Relaxed point defects in Lu7Pd2Te2 (Imm2)

Each is one defect in a periodic cell, named by the atoms that it adds and removes. Nearby atoms may have rearranged, and its site needn't be the most stable one. Unless it was free, the lattice is the bulk crystal's, which may come from another functional.

One interstitial O atom (Lu35OPd10Te10, net moment 0.6 μB), relaxed in r2SCAN with the lattice free:
56
Lattice="0 -0.0158 9.4374 9.7482 7.6358 4.7058 -19.4965 -0.0316 18.8748" pbc="T T T"
Te -1.968 0.008 2.499
Lu -0.011 2 3.901
Lu 9.737 7.63 4.711
Lu 3.895 4.823 5.906
Te -3.927 -0.001 6.237
Te -0.011 -0.009 6.221
Lu -1.956 2.172 7.228
Lu 1.933 2.172 7.228
Lu 1.948 5.602 8.647
Lu 5.802 5.666 8.628
Pd -0.011 3.605 8.798
Pd 3.901 3.61 8.753
Lu -3.906 -0.008 9.446
Lu -7.903 0.031 9.463
Lu -1.988 2.767 10.592
Lu 1.965 2.767 10.592
Te -5.877 -0.016 11.935
Lu -0.011 5.301 11.886
Lu 3.857 5.433 11.956
Lu -7.818 2.002 13.321
Lu -3.919 1.986 13.345
Pd -5.857 4.007 13.475
Pd -1.968 3.996 13.509
Pd 1.945 3.996 13.509
Lu -3.918 4.807 15.343
Lu -0.011 4.784 15.344
Te -15.593 -0.016 15.674
Te -11.684 -0.024 15.674
Te -7.835 -0.024 15.674
Lu -9.76 2.212 16.65
Lu -5.859 2.173 16.66
Te -0.011 7.564 16.755
Lu -1.971 5.586 18.085
Lu -5.824 5.65 18.066
Pd -3.923 3.594 18.19
Pd -7.75 3.736 18.208
O -9.76 1.098 18.483
Lu -15.614 -0.023 18.884
Lu -11.616 0.015 18.901
Lu -9.76 2.742 19.979
Lu -13.666 2.777 20.045
Lu -5.853 2.776 20.045
Te -17.551 -0.024 21.374
Te -13.642 -0.032 21.372
Lu -7.8 5.408 21.359
Lu -3.88 5.417 21.393
Lu -15.6 1.97 22.783
Lu -11.701 1.986 22.759
Pd -13.662 3.992 22.912
Pd -9.76 3.994 22.909
Lu -11.724 4.798 24.768
Lu -7.795 4.798 24.768
Lu -13.661 2.157 26.097
Lu -9.76 5.624 27.485
Pd -11.769 3.72 27.645
Lu -11.719 5.393 30.796
